Relaxed point defects in YLa3O6 (Ia-3)

Each is one defect in a periodic cell, named by the atoms that it adds and removes. Nearby atoms may have rearranged, and its site needn't be the most stable one. Unless it was free, the lattice is the bulk crystal's, which may come from another functional.

O in place of one Y atom (La24O49Y7, charge -4, atomic moments summing to 0.9 μB), loosely relaxed in r2SCAN:
80
Lattice="0 0 -11.191 0 11.191 0 11.191 0 0" pbc="T T T"
La 8.418 0.416 -11.172
La 2.738 5.347 -11.185
La 8.435 5.987 -11.186
La 5.612 2.906 -10.885
La 0.028 8.433 -10.86
O 4.281 1.195 -10.298
O 0.916 4.322 -10.084
O 7.442 4.279 -9.888
O 4.448 4.71 -9.854
O 9.443 9.832 -9.917
O 9.932 1.776 -9.828
O 1.731 7.139 -9.845
O 6.901 7.37 -9.832
O 4.247 9.435 -9.812
O 1.331 10.034 -9.682
O 7.072 1.361 -9.463
O 9.799 6.953 -9.457
La 5.304 0.04 -8.46
Y 8.42 2.837 -8.406
La 5.929 5.65 -8.417
Y 8.38 8.421 -8.408
La 0.327 5.654 -8.344
Y 2.654 8.64 -8.287
La 10.858 11.137 -8.337
O 6.986 9.901 -7.377
O 9.743 4.333 -7.333
O 4.217 6.898 -7.281
O 1.283 1.217 -7.171
O 6.862 3.916 -6.98
O 9.746 9.43 -6.954
O 9.398 1.383 -6.903
O 7.346 7.004 -6.904
O 1.287 7.372 -6.944
O 4.052 9.798 -6.88
O 1.308 10.034 -6.932
O 4.696 1.396 -6.746
O 1.358 4.493 -6.527
La 5.61 8.401 -5.964
La 0.002 2.801 -5.936
La 2.843 0.306 -5.655
La 8.394 5.282 -5.623
La 2.78 5.995 -5.587
La 8.341 10.87 -5.629
La 0.105 8.595 -5.31
La 5.609 2.806 -5.241
O 7.356 1.416 -4.275
O 3.883 4.253 -4.337
O 9.441 7.037 -4.327
O 1.307 1.749 -4.197
O 9.881 3.889 -4.225
O 4.338 7.361 -4.185
O 6.887 9.502 -4.196
O 1.846 9.896 -4.158
O 1.378 7.005 -3.854
O 9.814 9.974 -3.871
O 4.251 1.352 -3.758
O 7 4.364 -3.848
La 10.849 5.655 -2.871
La 0.386 0.058 -2.797
La 5.958 0.06 -2.757
Y 2.802 2.841 -2.824
Y 8.404 2.843 -2.81
La 5.237 5.618 -2.795
Y 2.82 8.433 -2.79
Y 8.407 8.434 -2.817
O 1.367 4.351 -1.861
O 9.805 1.331 -1.752
O 4.261 9.894 -1.754
O 6.986 6.924 -1.734
O 4.285 3.901 -1.455
O 6.936 1.807 -1.393
O 9.913 7.367 -1.417
O 1.288 9.466 -1.413
O 1.721 1.448 -1.297
O 9.44 4.279 -1.347
O 3.862 7.02 -1.302
O 7.337 9.846 -1.265
La 11.181 2.883 -0.373
La 5.573 8.404 -0.324
La 2.845 10.896 -0.054

La in place of one O atom (La25O47Y8, charge +1), loosely relaxed in r2SCAN:
80
Lattice="0 0 -11.191 0 11.191 0 11.191 0 0" pbc="T T T"
La 2.799 5.267 -11.158
La 5.596 2.785 -10.967
La 11.165 8.398 -10.877
O 7.309 4.19 -9.909
O 1.658 6.956 -9.922
O 4.165 9.229 -9.878
O 9.474 9.806 -9.893
O 10.003 1.709 -9.843
O 1.238 3.914 -9.824
O 6.879 7.377 -9.833
O 3.981 1.336 -9.678
O 7.025 1.25 -9.533
O 9.773 6.873 -9.501
O 1.356 9.903 -9.494
O 4.241 4.19 -9.351
Y 8.701 2.9 -8.545
La 5.217 10.732 -8.533
Y 2.578 2.855 -8.426
La 0.289 5.643 -8.386
La 5.912 5.73 -8.424
Y 2.687 8.33 -8.392
Y 8.422 8.38 -8.394
La 10.861 11.154 -8.377
La 5.822 2.282 -7.824
O 6.984 9.807 -7.394
O 1.423 1.269 -7.269
O 9.806 4.344 -7.302
O 4.174 6.902 -7.346
O 9.438 1.434 -6.965
O 6.904 3.985 -6.953
O 1.235 7.302 -6.97
O 9.892 9.473 -6.977
O 1.6 4.218 -6.894
O 7.299 6.979 -6.878
O 3.729 9.735 -6.948
La 11.174 2.783 -5.887
La 5.559 8.392 -5.911
La 2.842 0.307 -5.57
La 8.385 5.28 -5.556
La 2.789 5.895 -5.621
La 8.311 10.892 -5.64
La 11.183 8.418 -5.245
La 5.538 2.851 -4.95
O 9.471 6.992 -4.32
O 1.759 9.831 -4.305
O 7.414 1.392 -4.225
O 1.288 1.734 -4.189
O 9.903 3.894 -4.197
O 3.76 4.28 -4.177
O 4.284 7.338 -4.217
O 6.892 9.435 -4.239
O 1.377 6.908 -3.869
O 9.802 9.936 -3.891
O 6.954 4.309 -3.792
O 4.191 1.367 -3.74
La 0.34 0.007 -2.812
Y 2.741 2.826 -2.759
Y 8.424 2.796 -2.776
La 10.857 5.628 -2.796
La 5.199 5.654 -2.773
Y 2.778 8.394 -2.803
Y 8.405 8.417 -2.838
La 5.96 11.173 -2.828
O 6.968 6.908 -1.756
O 9.829 1.303 -1.732
O 1.385 4.356 -1.68
O 4.209 9.916 -1.731
O 6.895 1.725 -1.401
O 9.885 7.339 -1.405
O 1.295 9.486 -1.383
O 4.287 3.891 -1.348
O 9.47 4.235 -1.272
O 3.845 6.983 -1.284
O 7.35 9.819 -1.343
O 1.743 1.392 -1.246
La 0.004 2.814 -0.394
La 5.609 8.405 -0.414
La 8.416 0.309 -0.031
La 8.372 5.96 -0.039
La 2.773 10.836 -0.014

La in place of one O atom (La25O47Y8, charge +3), loosely relaxed in r2SCAN:
80
Lattice="0 0 -11.191 0 11.191 0 11.191 0 0" pbc="T T T"
La 8.435 0.299 -11.188
La 11.187 8.398 -10.869
O 7.16 4.203 -9.909
O 1.687 6.964 -9.898
O 9.484 9.812 -9.884
O 9.988 1.715 -9.803
O 1.14 3.951 -9.844
O 6.91 7.418 -9.827
O 4.233 9.273 -9.833
O 3.907 1.365 -9.72
O 9.775 6.886 -9.485
O 1.385 9.897 -9.473
O 7.048 1.312 -9.389
O 4.146 4.207 -9.262
Y 2.366 2.83 -8.509
La 5.283 10.766 -8.498
Y 8.679 2.813 -8.438
La 0.27 5.682 -8.363
La 5.938 5.854 -8.444
Y 2.717 8.354 -8.377
Y 8.45 8.398 -8.387
La 10.875 11.129 -8.361
La 5.481 2.573 -8.3
O 1.402 1.264 -7.268
O 9.786 4.329 -7.293
O 4.192 6.9 -7.318
O 6.995 9.814 -7.333
O 1.264 7.319 -6.956
O 9.904 9.458 -6.967
O 9.493 1.412 -6.91
O 6.793 3.833 -6.933
O 1.643 4.197 -6.923
O 7.305 6.953 -6.889
O 3.843 9.773 -6.914
La 11.186 2.788 -5.862
La 5.581 8.379 -5.88
La 2.806 0.291 -5.556
La 8.38 5.262 -5.56
La 2.778 5.92 -5.604
La 8.377 10.859 -5.613
La 11.184 8.399 -5.228
La 5.646 2.82 -4.891
O 3.846 4.231 -4.262
O 9.458 6.971 -4.313
O 1.754 9.816 -4.301
O 7.384 1.377 -4.24
O 1.299 1.722 -4.191
O 9.915 3.88 -4.192
O 4.271 7.342 -4.212
O 6.901 9.437 -4.218
O 1.38 6.887 -3.867
O 9.808 9.917 -3.877
O 4.208 1.304 -3.792
O 7.017 4.323 -3.765
Y 2.741 2.807 -2.799
Y 8.488 2.78 -2.8
La 10.849 5.625 -2.791
La 5.221 5.691 -2.811
Y 2.772 8.392 -2.79
Y 8.419 8.401 -2.811
La 5.961 11.112 -2.814
La 0.352 11.176 -2.797
O 9.826 1.266 -1.709
O 1.386 4.336 -1.703
O 6.977 6.897 -1.733
O 4.213 9.9 -1.718
O 6.929 1.688 -1.425
O 4.282 3.93 -1.408
O 9.89 7.325 -1.385
O 1.298 9.479 -1.375
O 1.757 1.396 -1.259
O 9.442 4.207 -1.27
O 3.846 6.97 -1.284
O 7.351 9.816 -1.301
La 11.175 2.8 -0.412
La 5.605 8.395 -0.407
La 5.681 2.871 -0.038
La 2.755 5.294 -0.002
La 8.394 5.961 -0.031
La 2.788 10.839 -0.007

La in place of one O atom (La25O47Y8, charge +5), relaxed in r2SCAN:
80
Lattice="0 0 -11.191 0 11.191 0 11.191 0 0" pbc="T T T"
La 8.443 0.317 -11.182
La 5.637 2.852 -11.153
La 11.161 8.408 -10.873
O 1.099 3.995 -9.89
O 7.105 4.194 -9.864
O 1.685 6.978 -9.899
O 4.173 9.181 -9.948
O 9.46 9.833 -9.867
O 9.942 1.739 -9.801
O 6.881 7.513 -9.803
O 3.972 1.284 -9.562
O 9.763 6.882 -9.491
O 1.368 9.91 -9.478
O 6.934 1.385 -9.218
O 4.154 4.113 -9.191
La 5.458 10.532 -8.736
Y 2.29 2.841 -8.608
La 5.925 5.886 -8.457
Y 8.638 2.835 -8.401
La 0.264 5.704 -8.363
Y 2.69 8.369 -8.415
Y 8.491 8.384 -8.362
La 10.866 11.151 -8.365
La 5.356 2.518 -8.092
O 1.464 1.279 -7.275
O 9.786 4.352 -7.267
O 4.202 6.99 -7.331
O 7.058 9.842 -7.299
O 1.701 4.182 -6.977
O 1.281 7.337 -6.965
O 9.933 9.469 -6.958
O 4.04 10 -7.016
O 9.521 1.431 -6.889
O 6.788 3.774 -6.927
O 7.295 6.939 -6.885
La 0.013 2.811 -5.859
La 5.614 8.42 -5.872
La 2.793 5.944 -5.628
La 8.436 10.862 -5.578
La 2.753 0.235 -5.528
La 8.396 5.271 -5.548
La 11.17 8.371 -5.228
La 5.727 2.867 -4.855
O 3.876 4.216 -4.303
O 9.443 6.963 -4.306
O 1.742 9.811 -4.335
O 7.384 1.384 -4.228
O 1.304 1.694 -4.192
O 9.905 3.875 -4.179
O 4.275 7.36 -4.231
O 6.916 9.462 -4.201
O 4.243 1.283 -3.978
O 1.386 6.876 -3.885
O 9.825 9.901 -3.861
O 6.991 4.277 -3.71
Y 2.741 2.805 -2.816
Y 8.495 2.776 -2.762
La 10.851 5.626 -2.789
La 5.195 5.688 -2.818
Y 2.761 8.384 -2.806
Y 8.427 8.399 -2.797
La 5.966 11.119 -2.808
La 0.335 11.169 -2.779
O 6.976 6.872 -1.752
O 9.811 1.248 -1.686
O 1.402 4.324 -1.733
O 4.201 9.912 -1.746
O 6.903 1.699 -1.376
O 4.282 3.9 -1.399
O 9.877 7.312 -1.372
O 1.291 9.478 -1.383
O 1.787 1.406 -1.255
O 9.442 4.208 -1.258
O 3.812 6.955 -1.328
O 7.339 9.831 -1.277
La 5.595 8.355 -0.487
La 11.165 2.803 -0.423
La 2.733 5.318 -0.039
La 8.382 5.953 -0.031
La 2.762 10.812 -0.021

La in place of one O atom (La25O47Y8, charge -1, atomic moments summing to 0.8 μB), loosely relaxed in r2SCAN:
80
Lattice="0 0 -11.191 0 11.191 0 11.191 0 0" pbc="T T T"
La 8.343 0.335 -11.152
La 2.784 5.285 -11.178
La 5.631 2.788 -10.997
La 0.005 8.432 -10.884
O 7.337 4.256 -9.962
O 1.655 6.973 -9.911
O 9.481 9.823 -9.895
O 9.926 1.727 -9.788
O 1.159 3.97 -9.821
O 6.919 7.381 -9.849
O 4.216 9.216 -9.841
O 3.819 1.397 -9.631
O 9.789 6.902 -9.525
O 1.389 9.919 -9.485
O 6.975 1.403 -9.428
O 4.186 4.28 -9.45
La 5.934 5.704 -8.464
La 5.316 10.842 -8.504
Y 8.485 2.81 -8.4
Y 2.46 2.91 -8.441
La 0.233 5.673 -8.37
Y 2.736 8.351 -8.389
Y 8.431 8.371 -8.409
La 10.87 11.173 -8.382
La 5.241 2.404 -7.864
O 4.195 6.884 -7.35
O 7.003 9.723 -7.382
O 9.755 4.331 -7.282
O 1.401 1.282 -7.248
O 6.87 3.928 -6.981
O 1.255 7.309 -6.974
O 9.908 9.466 -7.002
O 9.517 1.392 -6.898
O 1.518 4.256 -6.883
O 7.321 6.942 -6.908
O 3.79 9.73 -6.908
La 11.157 2.774 -5.871
La 5.568 8.373 -5.924
La 8.265 10.91 -5.684
La 2.84 0.302 -5.563
La 8.368 5.265 -5.575
La 2.819 5.85 -5.642
La 11.189 8.417 -5.26
La 5.677 2.777 -5.008
O 9.48 6.978 -4.349
O 1.745 9.802 -4.3
O 7.457 1.371 -4.17
O 1.293 1.714 -4.173
O 9.915 3.9 -4.197
O 3.815 4.245 -4.185
O 4.3 7.287 -4.233
O 6.879 9.44 -4.238
O 1.389 6.871 -3.9
O 9.822 9.928 -3.902
O 4.226 1.327 -3.76
O 6.993 4.289 -3.778
Y 8.419 8.426 -2.859
Y 2.778 2.806 -2.769
Y 8.475 2.789 -2.762
La 5.22 5.623 -2.776
La 10.876 5.621 -2.81
Y 2.802 8.366 -2.816
La 0.352 11.172 -2.787
La 5.973 11.181 -2.747
O 6.988 6.913 -1.777
O 4.22 9.825 -1.826
O 9.847 1.278 -1.695
O 1.377 4.317 -1.702
O 6.983 1.815 -1.393
O 4.279 3.874 -1.368
O 9.929 7.345 -1.427
O 1.335 9.465 -1.383
O 7.454 9.813 -1.373
O 9.511 4.232 -1.281
O 3.843 6.962 -1.294
O 1.75 1.373 -1.234
La 11.176 2.787 -0.361
La 5.64 8.447 -0.4
La 8.392 5.962 -0.057
La 2.88 10.851 -0.009

La in place of one O atom (La25O47Y8, charge -3, atomic moments summing to 0.8 μB), loosely relaxed in r2SCAN:
80
Lattice="0 0 -11.191 0 11.191 0 11.191 0 0" pbc="T T T"
La 2.808 5.27 -11.168
La 8.317 0.322 -11.139
La 5.74 2.971 -10.982
La 11.184 8.409 -10.894
O 1.649 6.97 -9.914
O 4.178 9.222 -9.879
O 9.487 9.814 -9.901
O 9.947 1.695 -9.782
O 1.151 3.961 -9.801
O 7.516 4.27 -9.836
O 6.922 7.42 -9.837
O 3.797 1.322 -9.608
O 4.176 4.242 -9.467
O 9.788 6.893 -9.533
O 1.374 9.913 -9.499
O 7 1.437 -9.415
La 5.354 10.837 -8.555
Y 8.522 2.819 -8.386
Y 2.489 2.903 -8.42
La 0.231 5.669 -8.371
La 5.939 5.65 -8.432
Y 2.741 8.356 -8.404
Y 8.43 8.353 -8.423
La 10.881 11.162 -8.378
La 5.234 2.418 -7.835
O 4.212 6.932 -7.41
O 7.022 9.725 -7.388
O 1.397 1.271 -7.229
O 9.791 4.336 -7.246
O 1.269 7.313 -6.986
O 9.919 9.457 -7.006
O 9.549 1.378 -6.879
O 6.99 3.806 -6.946
O 1.507 4.269 -6.867
O 7.337 6.929 -6.915
O 3.789 9.743 -6.935
La 11.17 2.781 -5.853
La 5.571 8.371 -5.938
La 2.889 5.812 -5.668
La 8.266 10.924 -5.691
La 2.858 0.303 -5.568
La 8.349 5.247 -5.56
La 0.02 8.402 -5.273
La 5.605 2.835 -5.038
O 9.491 6.98 -4.365
O 6.887 9.463 -4.269
O 1.743 9.805 -4.31
O 7.462 1.377 -4.176
O 1.27 1.69 -4.17
O 9.907 3.893 -4.177
O 4.306 7.318 -4.241
O 3.739 4.262 -4.114
O 1.383 6.875 -3.89
O 9.834 9.943 -3.94
O 6.979 4.283 -3.758
O 4.194 1.329 -3.74
Y 8.419 8.447 -2.886
La 5.972 0.009 -2.779
Y 8.439 2.792 -2.754
La 10.875 5.626 -2.805
Y 2.811 8.359 -2.832
La 0.335 11.167 -2.786
Y 2.748 2.796 -2.746
La 5.231 5.587 -2.702
O 6.989 7.02 -1.899
O 4.224 9.849 -1.822
O 9.83 1.279 -1.692
O 1.336 4.313 -1.686
O 6.956 1.784 -1.386
O 9.917 7.359 -1.446
O 1.321 9.463 -1.388
O 7.466 9.844 -1.411
O 4.183 3.775 -1.343
O 9.493 4.24 -1.281
O 3.78 6.971 -1.323
O 1.701 1.361 -1.222
La 5.636 8.431 -0.408
La 11.151 2.796 -0.346
La 8.307 5.961 -0.101
La 2.865 10.857 0.001

La in place of one O atom (La25O47Y8, charge +2, atomic moments summing to 0.5 μB), loosely relaxed in r2SCAN:
80
Lattice="0 0 -11.191 0 11.191 0 11.191 0 0" pbc="T T T"
La 2.783 5.276 -11.165
La 5.593 2.787 -11.119
La 11.182 8.384 -10.879
O 1.688 6.957 -9.902
O 6.912 7.4 -9.851
O 9.499 9.798 -9.898
O 4.018 1.349 -9.841
O 10.052 1.685 -9.844
O 1.207 3.935 -9.846
O 7.209 4.147 -9.803
O 4.219 9.269 -9.839
O 9.778 6.867 -9.504
O 1.383 9.891 -9.488
O 7.092 1.236 -9.447
O 4.216 4.165 -9.259
Y 8.75 2.811 -8.56
Y 2.49 2.827 -8.467
La 5.247 10.824 -8.507
La 0.282 5.657 -8.376
La 5.901 5.844 -8.435
Y 2.71 8.358 -8.379
Y 8.43 8.393 -8.398
La 10.888 11.116 -8.369
La 5.729 2.546 -8.093
O 6.972 9.792 -7.366
O 1.409 1.257 -7.276
O 9.764 4.326 -7.316
O 4.165 6.918 -7.322
O 9.471 1.415 -6.96
O 1.242 7.313 -6.966
O 9.888 9.467 -6.975
O 1.615 4.197 -6.915
O 7.316 6.985 -6.898
O 3.808 9.774 -6.916
O 6.638 4.088 -6.784
La 11.166 2.785 -5.886
La 5.569 8.396 -5.9
La 8.321 10.889 -5.652
La 2.816 0.307 -5.561
La 8.364 5.278 -5.557
La 2.776 5.909 -5.61
La 11.165 8.406 -5.24
La 5.611 2.832 -4.865
O 9.451 6.98 -4.309
O 1.742 9.819 -4.316
O 7.401 1.389 -4.209
O 1.283 1.729 -4.2
O 9.91 3.887 -4.194
O 3.803 4.251 -4.221
O 4.271 7.334 -4.216
O 6.886 9.446 -4.23
O 1.368 6.89 -3.875
O 9.791 9.926 -3.89
O 4.189 1.313 -3.765
O 7.003 4.318 -3.728
Y 2.732 2.816 -2.792
Y 8.468 2.786 -2.77
La 10.844 5.627 -2.794
La 5.208 5.68 -2.788
Y 2.769 8.389 -2.805
Y 8.405 8.407 -2.826
La 5.962 11.131 -2.812
La 0.337 11.178 -2.812
O 9.837 1.283 -1.72
O 1.393 4.353 -1.698
O 6.966 6.902 -1.737
O 4.206 9.894 -1.735
O 6.917 1.704 -1.401
O 4.281 3.901 -1.386
O 9.871 7.321 -1.387
O 1.288 9.469 -1.391
O 1.754 1.387 -1.272
O 3.837 6.974 -1.281
O 7.348 9.812 -1.325
O 9.463 4.215 -1.25
La 0.024 2.801 -0.417
La 5.603 8.403 -0.4
La 8.44 0.28 -0.02
La 8.374 5.95 -0.028
La 2.789 10.832 -0.024

La in place of one O atom (La25O47Y8, charge +4, atomic moments summing to 0.4 μB), relaxed in r2SCAN:
80
Lattice="0 0 -11.191 0 11.191 0 11.191 0 0" pbc="T T T"
La 8.437 0.306 -11.182
La 11.178 8.395 -10.87
O 1.115 3.958 -9.859
O 7.112 4.188 -9.884
O 1.687 6.968 -9.896
O 4.229 9.24 -9.872
O 9.481 9.822 -9.878
O 9.977 1.715 -9.801
O 6.908 7.459 -9.824
O 3.925 1.339 -9.634
O 9.769 6.884 -9.484
O 1.386 9.896 -9.477
O 7.002 1.339 -9.334
O 4.119 4.207 -9.274
Y 2.339 2.837 -8.553
La 5.322 10.684 -8.57
La 5.932 5.897 -8.456
Y 8.682 2.806 -8.421
La 0.268 5.688 -8.364
Y 2.704 8.355 -8.384
Y 8.469 8.399 -8.378
La 10.884 11.131 -8.358
La 5.459 2.636 -8.266
O 1.43 1.27 -7.269
O 9.789 4.332 -7.285
O 4.195 6.93 -7.319
O 7.014 9.831 -7.315
O 1.27 7.325 -6.958
O 9.918 9.46 -6.963
O 9.509 1.414 -6.902
O 6.793 3.82 -6.904
O 1.672 4.191 -6.942
O 7.304 6.954 -6.892
O 3.905 9.838 -6.944
La 0.008 2.795 -5.863
La 5.597 8.384 -5.868
La 8.386 5.265 -5.554
La 2.782 5.929 -5.607
La 8.411 10.855 -5.596
La 2.793 0.281 -5.536
La 11.182 8.392 -5.224
La 5.667 2.831 -4.88
O 3.852 4.222 -4.278
O 9.454 6.969 -4.309
O 1.755 9.823 -4.317
O 7.378 1.371 -4.247
O 1.302 1.709 -4.192
O 9.915 3.879 -4.191
O 4.272 7.348 -4.217
O 6.908 9.446 -4.211
O 1.381 6.886 -3.87
O 9.815 9.909 -3.867
O 4.214 1.293 -3.837
O 7.005 4.3 -3.752
Y 2.738 2.805 -2.805
Y 8.491 2.776 -2.796
La 10.849 5.626 -2.786
La 5.214 5.686 -2.819
Y 2.767 8.39 -2.796
Y 8.425 8.396 -2.803
La 5.965 11.109 -2.81
La 0.346 11.171 -2.791
O 9.817 1.255 -1.702
O 1.387 4.327 -1.715
O 6.979 6.882 -1.74
O 4.209 9.905 -1.725
O 6.92 1.694 -1.418
O 4.284 3.915 -1.415
O 9.882 7.317 -1.375
O 1.297 9.479 -1.375
O 1.767 1.397 -1.253
O 9.434 4.203 -1.268
O 3.837 6.963 -1.303
O 7.346 9.822 -1.286
La 11.167 2.802 -0.419
La 5.601 8.376 -0.444
La 5.652 2.847 -0.036
La 2.744 5.306 -0.017
La 8.391 5.951 -0.028
La 2.778 10.826 -0.014

La in place of one O atom (La25O47Y8, charge -2, atomic moments summing to 0.6 μB), loosely relaxed in r2SCAN:
80
Lattice="0 0 -11.191 0 11.191 0 11.191 0 0" pbc="T T T"
La 8.341 0.324 -11.163
La 2.836 5.272 -11.145
La 5.653 2.859 -10.978
La 11.184 8.405 -10.891
O 1.659 6.962 -9.912
O 4.179 9.205 -9.877
O 9.495 9.82 -9.898
O 9.964 1.711 -9.793
O 1.185 3.945 -9.814
O 7.48 4.251 -9.843
O 6.939 7.471 -9.834
O 3.844 1.327 -9.561
O 7.019 1.398 -9.452
O 9.787 6.884 -9.529
O 1.381 9.911 -9.499
O 4.19 4.178 -9.371
La 5.321 10.779 -8.578
La 5.924 5.697 -8.487
Y 2.517 2.879 -8.424
Y 8.59 2.851 -8.429
La 0.252 5.654 -8.383
Y 2.723 8.345 -8.398
Y 8.44 8.365 -8.41
La 10.885 11.164 -8.381
La 5.485 2.362 -7.796
O 4.203 6.918 -7.393
O 7.006 9.744 -7.385
O 9.8 4.339 -7.255
O 1.418 1.271 -7.241
O 1.257 7.306 -6.989
O 9.914 9.477 -7.001
O 9.559 1.396 -6.887
O 6.963 3.876 -6.943
O 1.541 4.249 -6.884
O 7.324 6.938 -6.915
O 3.792 9.74 -6.943
La 11.182 2.786 -5.855
La 5.58 8.366 -5.929
La 2.858 5.833 -5.659
La 8.268 10.94 -5.679
La 2.853 0.298 -5.57
La 8.357 5.262 -5.558
La 11.19 8.408 -5.278
La 5.558 2.849 -4.966
O 9.48 6.989 -4.356
O 6.872 9.474 -4.26
O 1.729 9.811 -4.326
O 7.429 1.382 -4.175
O 1.272 1.692 -4.173
O 9.91 3.906 -4.187
O 4.308 7.298 -4.243
O 3.743 4.271 -4.119
O 1.371 6.873 -3.918
O 9.819 9.95 -3.938
O 6.964 4.304 -3.753
O 4.184 1.331 -3.742
Y 8.407 8.451 -2.878
Y 8.443 2.796 -2.767
La 10.869 5.638 -2.799
Y 2.789 8.362 -2.847
La 0.328 11.17 -2.793
La 5.958 0.008 -2.746
Y 2.728 2.803 -2.741
La 5.204 5.612 -2.694
O 6.984 6.995 -1.892
O 4.204 9.83 -1.841
O 9.831 1.289 -1.706
O 1.348 4.328 -1.685
O 6.966 1.83 -1.386
O 3.725 6.97 -1.351
O 9.902 7.361 -1.433
O 1.309 9.467 -1.398
O 7.445 9.834 -1.389
O 4.197 3.765 -1.346
O 9.482 4.252 -1.282
O 1.708 1.365 -1.219
La 11.16 2.812 -0.361
La 5.61 8.397 -0.417
La 8.309 5.965 -0.081
La 2.856 10.843 -0.029

Y in place of one O atom (La24O47Y9, charge +1, atomic moments summing to 0.9 μB), loosely relaxed in r2SCAN:
80
Lattice="0 0 -11.191 0 11.191 0 11.191 0 0" pbc="T T T"
La 8.363 0.307 -11.151
La 5.653 2.857 -11.185
La 2.823 5.292 -11.153
La 11.181 8.391 -10.882
O 1.669 6.957 -9.9
O 4.158 9.191 -9.888
O 9.488 9.825 -9.889
O 9.939 1.728 -9.788
O 1.188 3.92 -9.822
O 7.219 4.137 -9.753
O 6.972 7.525 -9.841
O 3.979 1.407 -9.509
O 9.777 6.863 -9.51
O 1.377 9.918 -9.493
O 6.986 1.371 -9.198
O 4.171 4.183 -9.199
La 5.374 10.753 -8.629
La 5.914 5.888 -8.543
Y 2.435 2.825 -8.438
Y 8.616 2.819 -8.393
La 0.267 5.652 -8.379
Y 2.714 8.37 -8.389
Y 8.475 8.385 -8.386
La 10.874 11.153 -8.378
Y 5.492 2.692 -8.259
O 9.775 4.338 -7.256
O 4.188 6.916 -7.337
O 7.026 9.796 -7.34
O 1.406 1.254 -7.245
O 1.257 7.301 -6.972
O 9.927 9.476 -6.98
O 3.864 9.796 -6.952
O 9.52 1.399 -6.874
O 6.767 3.792 -6.91
O 1.592 4.214 -6.883
O 7.308 6.949 -6.919
La 5.583 8.385 -5.908
La 11.177 2.787 -5.846
La 2.83 0.282 -5.577
La 8.349 5.267 -5.564
La 2.805 5.897 -5.616
La 8.358 10.875 -5.62
La 11.187 8.395 -5.257
La 5.635 2.821 -4.903
O 9.469 6.97 -4.342
O 1.744 9.824 -4.342
O 7.395 1.377 -4.215
O 1.283 1.687 -4.189
O 9.919 3.897 -4.183
O 3.828 4.225 -4.229
O 4.298 7.313 -4.235
O 6.881 9.468 -4.233
O 1.373 6.872 -3.908
O 9.823 9.926 -3.912
O 4.203 1.279 -3.819
O 7.011 4.325 -3.764
Y 2.726 2.794 -2.793
Y 8.49 2.784 -2.788
La 10.858 5.631 -2.78
Y 2.779 8.372 -2.829
Y 8.416 8.415 -2.839
La 0.341 11.163 -2.786
La 5.212 5.649 -2.738
La 5.967 11.142 -2.746
O 6.996 6.952 -1.826
O 4.197 9.845 -1.811
O 9.83 1.263 -1.69
O 1.371 4.319 -1.702
O 6.982 1.79 -1.416
O 4.214 3.794 -1.412
O 3.741 6.962 -1.36
O 9.883 7.324 -1.394
O 1.313 9.473 -1.382
O 7.445 9.828 -1.362
O 9.452 4.22 -1.258
O 1.75 1.372 -1.237
La 11.178 2.801 -0.377
La 5.598 8.384 -0.434
La 8.325 5.95 -0.06
La 2.845 10.816 -0.032

Y in place of one O atom (La24O47Y9, charge +3), relaxed in r2SCAN:
80
Lattice="0 0 -11.191 0 11.191 0 11.191 0 0" pbc="T T T"
La 8.421 0.304 -11.172
La 2.752 5.277 -11.184
La 11.176 8.39 -10.865
O 7.123 4.176 -9.915
O 1.682 6.954 -9.898
O 4.214 9.271 -9.853
O 9.467 9.807 -9.881
O 9.939 1.71 -9.8
O 1.182 3.917 -9.83
O 6.907 7.416 -9.827
O 4.03 1.38 -9.706
O 9.774 6.869 -9.484
O 1.376 9.897 -9.473
O 6.979 1.35 -9.289
O 4.191 4.174 -9.218
Y 2.417 2.816 -8.453
La 5.305 10.762 -8.514
Y 8.623 2.796 -8.404
La 0.27 5.654 -8.364
La 5.922 5.841 -8.445
Y 2.711 8.352 -8.378
Y 8.45 8.379 -8.379
La 10.861 11.133 -8.363
Y 5.491 2.643 -8.34
O 1.396 1.249 -7.265
O 9.766 4.323 -7.281
O 4.182 6.905 -7.316
O 7.003 9.799 -7.317
O 6.751 3.76 -7
O 1.256 7.307 -6.96
O 9.908 9.452 -6.966
O 9.494 1.396 -6.89
O 1.622 4.19 -6.907
O 7.297 6.932 -6.881
O 3.862 9.789 -6.918
La 11.172 2.779 -5.859
La 5.578 8.37 -5.876
La 2.798 0.285 -5.556
La 8.37 5.249 -5.554
La 2.772 5.908 -5.604
La 8.378 10.846 -5.601
La 11.178 8.385 -5.226
La 5.627 2.803 -4.939
O 3.838 4.218 -4.256
O 9.447 6.953 -4.313
O 1.746 9.81 -4.302
O 7.366 1.365 -4.235
O 1.288 1.705 -4.185
O 9.902 3.865 -4.183
O 4.267 7.328 -4.208
O 6.893 9.43 -4.207
O 1.373 6.876 -3.864
O 9.806 9.901 -3.868
O 4.2 1.287 -3.812
O 7.001 4.309 -3.786
Y 2.732 2.797 -2.802
Y 8.467 2.771 -2.792
La 10.84 5.611 -2.787
La 5.213 5.664 -2.808
Y 2.764 8.381 -2.788
Y 8.413 8.389 -2.801
La 5.954 11.106 -2.809
La 0.343 11.164 -2.784
O 9.812 1.253 -1.691
O 1.378 4.328 -1.691
O 6.971 6.881 -1.735
O 4.203 9.894 -1.713
O 6.918 1.675 -1.409
O 4.267 3.907 -1.401
O 9.885 7.311 -1.379
O 1.297 9.472 -1.365
O 9.441 4.195 -1.265
O 3.833 6.952 -1.285
O 7.343 9.811 -1.287
O 1.754 1.389 -1.249
La 11.17 2.789 -0.388
La 5.593 8.374 -0.41
La 5.638 2.827 -0.023
La 8.378 5.94 -0.026
La 2.785 10.832 0.001
